Relaxed structures: amorphous As39Sb24Se37

A learned potential made each cell by melting and quenching, and DFT then relaxed it at 0 K.

A cell of the glass, with its volume free (As38Sb24Se36), relaxed in r2SCAN+rVV10:
98
Lattice="14.1138 0 0 0 14.1138 0 0 0 14.1138" pbc="T T T"
Se 5.53 2.282 0.12
Se 13.398 8.291 0.134
Sb 11.683 1.309 0.232
Se 3.283 7.857 0.167
Sb 9.229 5.071 0.372
As 6.746 7.969 0.538
As 9.001 10.835 0.456
As 5.257 11.644 0.679
Sb 13.229 5.08 0.825
Se 9.134 7.656 0.762
Sb 2.898 10.336 0.893
As 7.675 0.571 1.126
Se 13.64 2.509 1.444
Se 2.392 13.915 1.56
Sb 3.383 2.267 1.735
As 6.928 10.176 1.687
As 9.283 12.938 1.731
Se 11.661 13.423 1.952
Se 5.037 5.034 2.399
Se 10.647 4.96 2.604
Sb 1.326 8.258 2.825
As 7.375 5.225 3.017
Sb 9.849 2.459 3.076
Se 1.689 5.714 3.213
Se 10.946 9.335 3.436
As 5.342 1.777 3.532
Se 3.734 9.023 3.597
Se 0.883 11.599 3.556
As 5.193 13.449 3.806
As 1.383 13.993 3.751
As 8.791 11.987 3.945
Se 7.078 7.178 4.405
Sb 13.25 4.186 4.476
Sb 4.161 6.329 4.495
As 11.089 11.423 4.625
As 7.798 3.374 4.726
Se 11.851 1.906 4.886
Se 8.77 0.042 4.966
As 11.937 7.781 4.965
As 0.197 8.403 5.243
As 1.463 3.194 5.338
As 3.278 13.688 5.37
As 13.996 10.837 5.642
As 4.144 1.937 5.719
As 6.635 13.38 5.872
Sb 4.321 10.776 6.123
Se 9.304 4.653 6.151
Se 5.379 4.566 6.447
As 1.585 5.235 6.789
Se 8.174 9.96 6.8
As 0.561 1.567 6.931
Sb 7.308 6.201 6.908
Se 6.062 1.262 7.034
As 13.217 5.277 6.98
Se 4.774 8.37 7.044
As 10.38 10.909 6.968
As 11.945 9.038 7.162
As 1.8 10.575 7.194
Sb 10.736 1.819 7.43
As 13.051 3.097 8.06
Se 5.093 12.057 8.308
As 2.473 1.737 8.482
Se 12.142 13.966 8.488
As 1.556 8.539 8.61
Se 1.296 12.378 8.618
Sb 10.621 7.325 8.717
Se 8.318 13.454 9.003
Sb 2.262 4.278 9.24
Sb 7.642 10.868 9.204
As 5.336 8.63 9.394
Se 4.957 6.235 9.523
As 13.842 9.519 9.872
Se 9.575 9.136 10.211
As 12.923 7.327 10.323
Sb 3.282 11.953 10.253
Se 10.31 2.358 10.397
As 3.119 9.245 10.351
As 6.312 2.79 10.467
Sb 10.439 13.802 10.528
As 1.232 1.199 10.605
Sb 13.903 3.562 10.606
Se 8.37 5.404 11.385
As 8.401 2.951 11.798
Sb 5.764 5.136 11.771
Sb 5.24 0.865 12.042
Se 2.813 2.174 12.137
Se 11.851 10.96 12.057
Se 6.474 8.584 12.32
Sb 5.797 11.084 12.303
Sb 11.45 8.357 12.351
As 8.312 11.874 12.438
Sb 1.217 7.54 12.641
Se 13.217 0.006 12.66
Se 1.727 11.237 12.763
As 8.142 0.18 12.878
Se 11.422 4.902 13.033
Se 1.142 4.941 13.205
Sb 13.501 11.778 13.879

A cell of the glass, with its volume free (As40Sb24Se38), relaxed in r2SCAN+rVV10:
102
Lattice="14.2804 0 0 0 14.2804 0 0 0 14.2804" pbc="T T T"
Se 0.75 0.875 0.146
Se 9.717 12.123 0.074
Se 11.253 4.973 0.157
As 3.275 7.989 0.622
Sb 11.825 13.446 0.589
Sb 12.984 3.293 1.098
As 6.848 8.547 1.299
Sb 11.868 7.084 1.588
Se 1.028 7.735 1.561
As 4.55 11.31 1.776
As 1.399 12.098 1.846
Se 13.903 10.689 1.92
Se 4.133 0.373 2.109
Se 4.995 5.15 2.144
Sb 10.303 10.643 2.23
As 6.845 12.237 2.203
Sb 2.074 1.953 2.304
Se 11.283 1.865 2.406
Sb 7.581 6.157 2.428
As 4.696 8.891 2.459
As 1.615 5.59 2.583
As 7.783 10.083 2.993
Se 13.652 4.8 3.221
Se 10.168 6.901 3.442
Se 10.459 12.846 3.654
Se 0.432 0.579 3.837
Se 8.161 2.7 3.871
As 4.933 0.438 4.413
Sb 10.565 3.533 4.394
As 2.152 6.936 4.551
As 6.269 12.611 4.572
Se 2.881 11.039 4.672
Sb 13.924 7.911 4.834
Se 7.403 6.625 5.04
Se 11.167 9.526 5.106
Se 2.838 3.101 5.218
As 5.187 7.469 5.339
Sb 8.572 13.893 5.362
Sb 2.778 13.506 5.607
Sb 12.63 11.602 5.686
Sb 0.289 2.411 5.762
Se 11.433 1.601 6.072
Sb 7.084 3.339 6.213
Sb 8.796 9.857 6.171
As 2.252 5.206 6.324
Se 13.022 6.175 6.539
As 3.16 9.797 6.704
As 5.618 9.469 6.797
Se 9.317 4.512 7.077
As 4.503 5.815 7.128
Sb 14.274 9.61 7.17
As 8.953 12.185 7.432
Se 7.227 1.148 7.519
Se 4.472 13.168 7.64
As 11.333 12.709 7.744
Se 0.683 0.854 7.85
As 10.47 2.611 8.084
As 12.53 7.84 8.25
Se 9.229 8.528 8.41
As 2.889 11.526 8.492
Sb 3.125 1.51 8.649
As 3.188 7.289 8.608
Se 12.431 3.886 8.783
As 5.34 8.505 9.026
As 11.986 11.061 9.502
Se 1.801 3.927 9.643
As 0.123 7.273 9.825
As 8.146 10.123 9.828
As 4.505 10.578 10.119
As 3.663 5.422 10.211
As 0.584 9.6 10.594
As 13.423 12.807 10.598
Se 9.423 13.403 10.577
Se 2.657 14.142 10.65
Sb 11.609 0.513 10.67
Se 9.917 6.174 10.671
Sb 6.882 0.72 11.006
Se 5.014 2.645 11.024
Se 8.611 2.692 10.996
As 10.102 11.151 11.112
Sb 11.599 4.382 11.235
Sb 6.981 6.34 11.272
As 2.913 9.096 11.312
Se 7.778 8.804 11.839
Se 13.316 6.416 11.889
Sb 1.225 2.674 12.026
Sb 11.338 8.334 11.971
As 2.593 6.472 12.224
As 3.52 1.35 12.368
As 4.902 6.901 13.009
As 13.498 12.168 12.997
As 11.548 1.232 13.226
Sb 13.935 9.505 13.174
Se 7.09 0.523 13.598
Sb 9.004 2.292 13.588
Se 7.691 5.32 13.606
As 2.736 10.108 13.568
Se 1.953 4.538 13.668
Se 4.929 11.155 13.696
As 1.507 12.888 13.74
As 5.317 4.705 14.081
Se 10.121 8.208 14.237

A cell of the glass, with its volume free (As38Sb24Se36), relaxed in r2SCAN+rVV10:
98
Lattice="14.0456 0 0 0 14.0456 0 0 0 14.0456" pbc="T T T"
Se 11.728 7.403 0.016
Se 7.06 12.779 0.047
Se 6.312 9.398 0.106
As 10.162 0.818 0.203
Sb 5.551 2.266 0.303
As 11.962 2.564 0.314
Sb 8.085 3.709 0.333
As 0.409 9.655 0.365
Se 10.451 10.862 0.529
Sb 1.814 1.87 0.578
Se 1.84 7.716 0.568
Sb 13.245 5.625 1.184
Sb 6.651 6.967 1.173
As 3.834 11.308 1.512
As 13.514 1.28 1.806
Se 11.153 4.205 1.972
Sb 12.219 9.048 1.992
As 9.031 1.907 2.126
Sb 6.77 0.448 2.224
As 2.924 13.537 2.252
Se 8.829 7.745 2.457
Se 2.624 5.074 2.715
As 3.133 2.75 2.814
As 1.968 10.23 2.759
Se 6.661 4.516 2.917
Se 4.927 7.98 2.932
Se 11.436 12.985 3.086
Se 13.309 7 3.328
As 1.031 12.451 3.451
As 13.721 3.036 3.559
As 5.282 11.371 3.605
Sb 9.263 12.289 4.329
Sb 8.72 5.124 4.358
Sb 7.543 8.902 4.367
As 4.277 13.495 4.38
Se 1.616 1.927 4.539
Sb 4.473 5.841 4.457
As 6.429 2.107 4.932
As 3.441 10.17 4.856
Se 10.008 9.896 4.953
Se 11.942 2.346 5.05
Sb 12.477 13.834 5.339
Se 13.945 9.569 5.419
As 2.383 12.358 5.553
Se 8.451 2.951 5.837
Se 7.277 6.758 5.911
As 4.567 3.264 6.243
Sb 0.631 7.187 6.341
Se 3.186 7.206 6.448
As 6.292 0.097 6.463
Se 10.195 13.386 6.541
Se 10.953 7.279 7.176
Se 5.143 11.076 7.19
As 4.211 1.072 7.464
Sb 12.366 9.56 7.557
As 8.881 8.394 7.836
Se 0.137 1.661 7.927
Sb 12.867 3.917 8.028
As 6.169 4.041 7.96
Se 7.554 0.77 8.487
Sb 2.825 11.191 8.717
Se 10.404 3.314 8.773
Se 0.209 8.162 8.761
As 6.028 9.54 8.855
As 4.716 5.704 9.14
As 8.476 6.383 9.218
As 8.405 11.939 9.204
As 5.643 2.01 9.301
Sb 11.649 0.108 9.399
Se 2.526 4.723 9.451
As 3.753 8.805 9.487
Se 13.2 12.034 9.561
Se 9.686 9.847 9.703
As 4.572 12.837 9.928
Sb 1.444 0.852 10.097
Se 13.26 4.187 10.635
As 10.493 6.848 10.555
As 6.399 11.252 10.62
As 10.845 4.361 10.935
Se 9.612 13.184 10.911
As 7.067 7.447 10.975
As 5.89 5.296 11.337
As 1.583 10.559 11.342
Sb 2.947 3.03 11.382
Sb 13.118 1.289 11.689
Sb 11.964 11.086 11.769
As 3.655 9.31 11.9
As 13.768 9.084 12.053
Se 3.684 13.56 12.082
Sb 6.794 0.617 12.276
As 2.395 7.207 12.272
As 9.062 2.064 12.411
Se 8.961 7.199 12.486
Se 4.31 5.846 13.069
Sb 8.409 10.491 13.105
Se 1.223 3.981 13.163
Se 13.226 12.968 13.226
Sb 1.746 12.145 13.469

A cell of the glass, with its volume free (As40Sb24Se38), relaxed in r2SCAN+rVV10:
102
Lattice="14.2539 0 0 0 14.2539 0 0 0 14.2539" pbc="T T T"
As 1.229 3.58 0.509
As 11.751 3.672 0.536
Sb 13.57 7.528 0.467
As 9.02 0.13 0.664
Se 7.661 2.132 0.673
As 13.46 10.762 0.709
As 1.981 1.25 0.879
Se 14.029 0.304 1.101
Sb 9.604 5.154 1.231
As 10.464 7.703 1.524
As 0.806 12.452 1.625
Se 1.599 7.095 1.663
Se 6.041 10.831 1.991
Se 10.53 1.029 2.307
Sb 6.755 7.881 2.324
Se 6.617 5.244 2.419
Sb 5.926 13.372 2.429
Se 12.521 7.44 2.809
As 1.35 3.981 2.988
Se 4.53 2.501 3.109
As 2.259 1.679 3.32
Se 13.264 3.223 3.298
Sb 3.029 10.421 3.386
Sb 4.237 5.066 3.585
As 9.168 8.043 3.58
Se 9.464 10.438 3.592
Sb 8.578 1.825 3.903
Se 9.922 4.615 4.018
Se 12.328 12.604 4.032
Se 3.787 12.881 3.974
Se 7.708 13.542 4.254
As 4.616 8.669 4.743
Sb 12.501 5.42 5.031
Sb 0.406 12.877 5.144
Se 1.166 10.389 5.218
Sb 11.441 10.483 5.31
Sb 12.46 1.663 5.584
As 7.106 6.902 5.737
Se 0.851 6.089 5.864
Sb 6.302 10.456 5.88
Se 9.897 1.493 6.132
Se 10.969 7.379 6.311
Se 6.77 3.287 6.406
As 4.692 4.51 6.366
As 0.808 3.797 6.51
Se 3.05 0.999 6.614
Sb 8.848 5.038 6.568
Sb 5.133 13.629 6.637
Se 8.012 8.77 6.92
As 3.674 8.171 7.024
As 12.683 3.714 7.198
Se 9.944 11.643 7.219
Se 13.491 12.892 7.527
As 5.522 6.508 7.581
Se 13.8 9.041 7.818
Se 3.53 11.933 7.88
As 4.989 9.99 8.181
Sb 3.847 2.741 8.331
As 12.224 7.277 8.382
Se 1.6 3.886 8.781
Se 6.397 0.093 8.899
As 11.217 10.883 9.104
As 0.749 13.959 9.052
Se 11.468 0.972 9.493
As 10.437 8.574 9.592
Se 9.058 3.347 9.697
As 0.913 8.744 9.82
Sb 8.634 5.758 10.317
As 1.609 12.065 10.473
Sb 5.153 12.792 10.529
Sb 11.814 3.432 10.713
Se 3.862 6.054 10.669
Se 7.531 10.624 10.705
Se 14.019 7.014 10.838
As 13.331 0.15 10.896
Sb 9.244 0.221 10.934
As 9.647 11.67 10.886
Se 3.443 0.542 11.283
Sb 5.868 2.978 11.253
As 14.064 10.624 11.328
As 11.821 8.547 11.645
Se 14.051 2.267 11.699
As 3.386 3.896 11.69
As 5.764 7.037 11.83
As 1.603 13.609 12.377
Se 7.03 5.013 12.488
Sb 10.422 6.451 12.638
Se 6.753 13.546 12.596
Se 4.675 9.812 12.787
As 10.262 3.006 12.892
As 10.602 10.587 12.914
As 10.719 0.573 13.116
As 12.51 12.045 13.074
As 12.824 5.307 13.311
Sb 2.36 6.743 13.431
As 1.09 10.045 13.424
Sb 5.465 1.349 13.632
Sb 7.094 10.595 13.66
As 4.744 7.714 13.98
As 2.513 12.031 14.048
As 3.517 4.39 14.136
Se 7.937 8.111 14.132

A cell of the glass, with its volume free (As38Sb24Se36), relaxed in r2SCAN+rVV10:
98
Lattice="14.1428 0 0 0 14.1428 0 0 0 14.1428" pbc="T T T"
As 6.706 4.943 0.131
As 3.068 12.014 0.182
Sb 10.893 5.48 0.446
As 14.082 13.348 0.434
As 12.426 1.06 0.516
As 5.756 1.214 0.532
Se 2.809 8.213 0.746
Sb 0.799 9.852 0.787
Se 13.743 3.015 0.936
As 3.329 1.508 1.08
Sb 1.216 6.121 1.133
Se 9.351 7.457 1.214
Se 11.312 10.844 1.201
As 6.213 13.001 1.296
Se 13.389 7.82 1.445
Se 6.527 9.099 1.643
As 3.968 12.972 2.374
Se 10.545 4.265 2.723
Sb 5.242 6.82 2.764
As 11.957 0.92 3.002
As 9.537 0.231 3.14
As 12.953 12.813 3.337
Se 7.133 5.16 3.56
Sb 11.165 8.405 3.558
Se 1.974 2.273 3.872
Sb 4.477 3.033 3.892
Sb 7.031 10.052 3.934
As 3.912 10.957 3.873
Se 5.697 0.527 4.123
As 1.436 10.892 4.126
As 1.059 13.377 4.071
Se 13.749 5.422 4.177
As 9.58 12.158 4.239
As 11.368 5.772 4.422
Se 3.354 5.667 4.555
Sb 0.687 7.702 4.944
Se 5.369 8.249 4.941
Se 9.029 8.739 5.033
As 9.402 1.696 5.114
As 11.552 12.812 5.511
Se 12.657 8.862 5.737
Sb 7.383 6.16 5.938
Se 13.19 2.329 6.033
Sb 7.196 0.696 6.229
As 4.04 11.986 6.208
As 8.019 12.282 6.158
Sb 1.587 3.009 6.317
Se 4.77 2.993 6.495
As 0.518 13.36 6.528
As 1.719 11.149 6.64
As 10.802 0.616 6.867
Se 8.891 4.126 6.875
Sb 4.664 5.543 6.896
As 2.342 0.632 7.38
Se 1.571 7.305 7.444
Se 5.023 10.063 7.401
Se 11.379 11.391 7.476
Se 12.04 5.62 7.838
As 9.544 12.857 8.017
Se 8.792 7.748 8.28
Sb 12.461 3.049 8.415
As 0.119 8.81 8.677
Sb 9.132 5.314 9.178
Se 5.963 13.31 9.222
Se 0.774 3.522 9.386
Se 6.454 4.759 9.376
As 1.5 1.191 9.669
Se 13.469 0.18 9.849
Sb 13.399 6.522 9.842
Sb 10.423 9.173 9.84
Sb 5.134 10.93 9.833
Sb 5.579 7.086 10.002
Se 8.686 1.774 10.103
Se 2.599 11.679 10.072
Sb 1.979 9.199 10.652
As 8.141 9.83 11.113
Sb 7.546 13.855 11.239
Se 11.336 7.257 11.301
Se 11.446 11.91 11.431
As 7.727 7.413 11.549
Se 11.803 3.751 11.622
Sb 10.624 1.454 11.936
Sb 13.963 12.531 11.868
As 4.209 6.217 12.164
As 5.22 0.418 12.395
Se 0.024 9.568 12.35
Sb 0.17 3.28 12.506
As 5.23 3.947 12.482
Se 0.528 5.842 12.729
As 8.833 4.466 13.089
As 5.302 12.183 13.229
As 6.103 7.24 13.44
As 8.41 10.449 13.476
As 2.111 0.007 13.566
Sb 10.172 12.473 13.633
Se 9.029 2.207 13.906
Se 3.272 3.595 13.95
As 10.417 9.072 13.903

A cell of the glass, with its volume free (As40Sb24Se38), relaxed in r2SCAN+rVV10:
102
Lattice="14.3611 0 0 0 14.3611 0 0 0 14.3611" pbc="T T T"
Se 2.108 7.82 0.051
Se 1.773 13.177 0.069
As 8.544 1.948 0.329
Se 13.087 10.594 0.284
Sb 10.796 4.986 0.678
As 4.333 1.252 1.017
Sb 1.695 5.701 1.436
Sb 13.062 8.179 1.417
Se 5.425 12.329 1.377
As 4.97 9.959 1.506
Se 9.281 10.615 1.525
As 10.725 1.861 1.583
As 11.373 13.798 1.565
Sb 2.286 9.979 1.878
As 3.333 13.496 1.877
As 7.137 3.221 1.987
Se 12.993 5.071 1.996
Sb 4.374 4.907 2.381
As 9.239 12.838 2.497
As 6.223 1.003 2.62
As 3.047 2.608 2.652
Se 0.288 0.517 2.788
Se 11.46 8.466 3.525
Se 2.12 8.011 3.612
Se 9.816 1.575 3.79
As 12.662 11.832 3.837
As 9.874 5.386 3.998
Sb 13.199 2.262 4.111
As 8.342 3.413 4.216
Se 2.773 11.417 4.314
As 4.812 2.166 4.356
Se 0.802 3.917 4.668
As 10.56 12.695 4.771
As 3.532 5.72 4.852
Sb 13.692 6.06 5.023
As 5.556 7.212 4.96
As 12.932 9.657 5.013
Sb 0.268 13.416 4.997
Se 3.658 0.274 5.285
As 9.368 10.558 5.303
As 11.545 4.487 5.622
Sb 2.289 9.421 5.833
Se 7.294 0.593 5.896
As 8.952 6.726 5.925
Sb 6.101 12.597 5.878
Se 13.149 0.852 6.3
Se 6.809 5.671 6.321
Se 3.914 4.033 6.51
Se 4.682 8.675 6.71
As 11.187 9.648 6.781
Se 8.077 11.362 7.21
As 11.804 11.983 7.227
As 0.764 6.382 7.383
As 10.486 5.58 7.588
As 14.224 11.95 7.725
Sb 3.915 0.934 7.807
As 6.471 1.839 7.769
Sb 0.741 3.737 7.98
Se 9.99 0.22 8.109
Se 9.095 3.659 8.148
Se 4.8 12.835 8.134
Sb 3.643 5.854 8.79
As 14.232 9.798 8.934
Sb 13.264 6.815 9.245
Sb 2.561 9.927 9.34
As 10.56 2.185 9.407
As 8.385 7.812 9.38
As 11.021 12.757 9.444
Se 12.972 4.191 9.467
Sb 7.178 0.023 9.622
As 13.488 13.263 9.753
Se 9.498 9.896 9.875
Se 2.466 3.89 9.995
Se 6.007 5.136 10.015
Se 5.723 10.592 10.257
As 6.123 8.172 10.493
Se 2.365 13.261 10.669
As 2.75 7.671 10.752
As 13.467 11.045 10.948
Se 5.213 1.116 11.162
Se 9.014 1.393 11.179
Se 9.534 6.637 11.164
Se 0.465 7.275 11.313
Sb 11.175 8.665 11.443
Sb 1.696 11.067 11.849
Se 14.06 1.158 12.223
Sb 4.737 5.026 12.277
As 5.454 11.69 12.418
Se 7.854 12.149 12.368
Sb 8.319 3.607 12.494
Sb 2.213 0.672 12.623
As 5.842 2.615 12.92
Se 11.909 3.947 12.929
Sb 7.146 8.402 12.95
As 4.771 9.523 13.434
As 10.649 13.617 13.568
Sb 10.69 10.915 13.721
Se 1.646 4.038 13.772
Se 6.606 6.022 13.888
Sb 13.793 2.755 14.319
Se 10.987 7.524 14.338
As 8.297 13.581 14.305
